Relaxed point defects in Al32P31As (Pm)

Each is one defect in a periodic cell, named by the atoms that it adds and removes. Nearby atoms may have rearranged, and its site needn't be the most stable one. Unless it was free, the lattice is the bulk crystal's, which may come from another functional.

One Al vacancy (Al127As4P124, net moment 1 μB), relaxed in r2SCAN:
255
Lattice="6.3683 -7.7435 -0.0005 6.3683 7.7435 -0.0005 -3.123 0 53.766" pbc="T T T"
P 2.57 0 0.802
P 9.187 -3.86 1.034
P 9.187 3.86 1.034
Al 6.807 0 1.12
P 9.16 0 1.121
Al 6.793 -3.871 1.153
Al 6.793 3.871 1.153
As 6.041 -6.021 1.96
As 6.041 6.021 1.96
Al 3.486 -1.854 2.08
Al 3.486 1.854 2.08
Al 10.014 -1.944 2.19
Al 10.014 1.944 2.19
As 5.927 -1.919 2.274
As 5.927 1.919 2.274
Al 6.756 -5.87 4.337
Al 6.756 5.87 4.337
P 2.769 -1.923 4.355
P 9.16 -1.943 4.411
P 2.769 1.923 4.355
P 9.16 1.943 4.411
Al 6.778 -1.936 4.536
Al 6.778 1.936 4.536
Al 3.597 -3.853 5.508
P 5.981 -3.928 5.529
Al 3.578 0 5.511
Al 9.966 0 5.534
Al 3.597 3.853 5.508
P 5.981 3.928 5.529
P 5.966 0 5.628
P 12.34 0 5.557
P 2.806 -3.862 7.757
Al 6.785 -3.9 7.773
Al 0.417 0 7.791
P 2.803 0 7.764
Al 6.784 0 7.84
P 9.171 0 7.778
P 2.806 3.862 7.757
Al 6.785 3.9 7.773
P 5.993 -5.814 8.924
P 5.997 -1.96 8.918
Al 3.61 -1.935 8.894
Al 9.976 -1.943 8.892
Al 3.61 1.935 8.894
Al 9.976 1.943 8.892
P 5.997 1.96 8.918
P 5.993 5.814 8.924
P 2.827 -1.935 11.142
P 9.194 -1.939 11.14
P 2.827 1.935 11.142
P 9.194 1.939 11.14
Al 6.808 -5.81 11.158
Al 6.807 -1.946 11.155
Al 6.807 1.946 11.155
Al 6.808 5.81 11.158
Al 3.63 -3.871 12.268
P 6.017 -3.876 12.288
P -0.352 0 12.286
Al 3.632 0 12.267
P 6.019 0 12.273
Al 9.998 0 12.262
Al 3.63 3.871 12.268
P 6.017 3.876 12.288
P 2.849 -3.871 14.515
Al 6.83 -3.873 14.524
Al 0.462 0 14.522
P 2.849 0 14.513
Al 6.83 0 14.514
P 9.217 0 14.51
P 2.849 3.871 14.515
Al 6.83 3.873 14.524
Al 3.654 -1.935 15.637
P 6.041 -1.934 15.647
Al 10.021 -1.935 15.636
Al 3.654 1.935 15.637
P 6.041 1.934 15.647
Al 10.021 1.935 15.636
P 6.04 -5.809 15.651
P 6.04 5.809 15.651
Al 6.853 -5.808 17.889
P 2.872 -1.936 17.883
Al 6.853 -1.935 17.886
P 9.24 -1.935 17.881
P 2.872 1.936 17.883
Al 6.853 1.935 17.886
P 9.24 1.935 17.881
Al 6.853 5.808 17.889
Al 3.677 -3.872 19.004
P 6.064 -3.871 19.016
P -0.305 0 19.018
Al 3.677 0 19.005
P 6.063 0 19.017
Al 10.045 0 19.004
Al 3.677 3.872 19.004
P 6.064 3.871 19.016
P 2.894 -3.872 21.25
P 9.262 0 21.249
P 2.894 3.872 21.25
Al 6.875 -3.871 21.255
Al 0.507 0 21.257
P 2.894 0 21.25
Al 6.875 0 21.256
Al 6.875 3.871 21.255
Al 3.701 -5.808 22.37
P 6.087 -5.807 22.386
Al 3.701 -1.936 22.37
P 6.087 -1.936 22.386
Al 3.701 1.936 22.37
P 6.087 1.936 22.386
Al 3.701 5.808 22.37
P 6.087 5.807 22.386
Al 0.531 -1.936 24.628
P 2.905 -1.936 24.612
Al 6.9 -1.936 24.628
P 9.273 -1.936 24.612
Al 0.531 1.936 24.628
P 2.905 1.936 24.612
Al 6.9 1.936 24.628
P 9.273 1.936 24.612
Al 3.735 -3.872 25.691
P 6.121 -3.872 25.726
P -0.248 0 25.726
Al 3.735 0 25.691
P 6.121 0 25.726
Al 10.103 0 25.691
Al 3.735 3.872 25.691
P 6.121 3.872 25.726
P 3.503 -3.872 28.068
Al 5.888 -3.872 28.102
Al -0.48 0 28.102
P 3.503 0 28.068
Al 5.888 0 28.102
P 9.871 0 28.067
P 3.503 3.872 28.068
Al 5.888 3.872 28.102
P 0.35 -1.936 29.181
Al 2.724 -1.936 29.166
P 6.718 -1.936 29.181
Al 9.092 -1.936 29.165
P 0.35 1.936 29.181
Al 2.724 1.936 29.166
P 6.718 1.936 29.181
Al 9.092 1.936 29.165
P 3.536 -5.807 31.407
Al 5.923 -5.808 31.423
P 3.537 -1.936 31.407
Al 5.923 -1.936 31.423
P 3.537 1.936 31.407
Al 5.923 1.936 31.423
P 3.536 5.807 31.407
Al 5.923 5.808 31.423
Al 2.749 -3.871 32.538
P 6.729 -3.872 32.543
P 0.361 0 32.543
Al 2.749 0 32.538
P 6.729 0 32.543
Al 9.117 0 32.536
Al 2.749 3.871 32.538
P 6.729 3.872 32.543
P 3.56 -3.871 34.778
Al 5.947 -3.872 34.788
Al -0.421 0 34.788
P 3.56 0 34.777
Al 5.947 0 34.787
P 9.928 0 34.776
P 3.56 3.871 34.778
Al 5.947 3.872 34.788
Al 2.771 -5.808 35.905
P 0.384 -1.935 35.911
Al 2.771 -1.935 35.908
P 6.752 -1.936 35.91
P 0.384 1.935 35.911
Al 2.771 1.935 35.908
P 6.752 1.936 35.91
Al 2.771 5.808 35.905
P 3.583 -5.808 38.143
P 3.583 -1.934 38.147
P 3.583 1.934 38.147
P 3.583 5.808 38.143
Al -0.398 -1.935 38.156
Al 5.97 -1.936 38.155
Al -0.398 1.935 38.156
Al 5.97 1.936 38.155
Al 2.794 -3.873 39.271
P 6.775 -3.871 39.277
P 0.407 0 39.281
Al 2.794 0 39.281
P 6.774 0 39.278
Al 9.162 0 39.272
Al 2.794 3.873 39.271
P 6.775 3.871 39.277
P 3.607 -3.875 41.508
Al 5.993 -3.871 41.522
Al -0.374 0 41.528
P 3.604 0 41.523
Al 5.992 0 41.523
P 9.975 0 41.509
P 3.607 3.875 41.508
Al 5.993 3.871 41.522
Al 2.816 -5.809 42.638
P 0.43 -1.939 42.649
Al 2.817 -1.946 42.643
P 6.797 -1.935 42.646
P 0.43 1.939 42.649
Al 2.817 1.946 42.643
P 6.797 1.935 42.646
Al 2.816 5.809 42.638
P 3.631 -5.813 44.873
P 3.627 -1.958 44.882
Al -0.352 -1.942 44.895
Al 6.014 -1.935 44.893
Al -0.352 1.942 44.895
Al 6.014 1.935 44.893
P 3.627 1.958 44.882
P 3.631 5.813 44.873
Al 2.84 -3.899 46.026
P 6.819 -3.862 46.025
P 0.454 0 46.007
Al 2.841 0 45.965
P 6.822 0 46.019
Al 9.208 0 46.007
Al 2.84 3.899 46.026
P 6.819 3.862 46.025
P -2.715 0 48.244
Al -0.337 0 48.249
P 3.657 0 48.182
P 3.644 -3.93 48.274
Al 6.029 -3.855 48.271
Al 6.045 0 48.267
P 3.644 3.93 48.274
Al 6.029 3.855 48.271
Al 2.862 -1.94 49.288
Al 2.862 1.94 49.288
P 0.47 -1.945 49.367
P 6.854 -1.922 49.42
P 0.47 1.945 49.367
P 6.854 1.922 49.42
Al 2.875 -5.874 49.475
Al 2.875 5.874 49.475
P 3.673 -1.928 51.486
P 3.673 1.928 51.486
Al -0.427 -1.941 51.567
Al -0.427 1.941 51.567
Al 6.051 -1.867 51.66
Al 6.051 1.867 51.66
P 3.605 -5.963 51.759
P 3.605 5.963 51.759
Al 2.84 0 52.546
Al 2.848 -3.871 52.551
P 0.47 0 52.606
Al 2.848 3.871 52.551
P 0.436 -3.866 52.694
P 0.436 3.866 52.694
P 7.004 0 52.898
Al 9.599 0 53.614
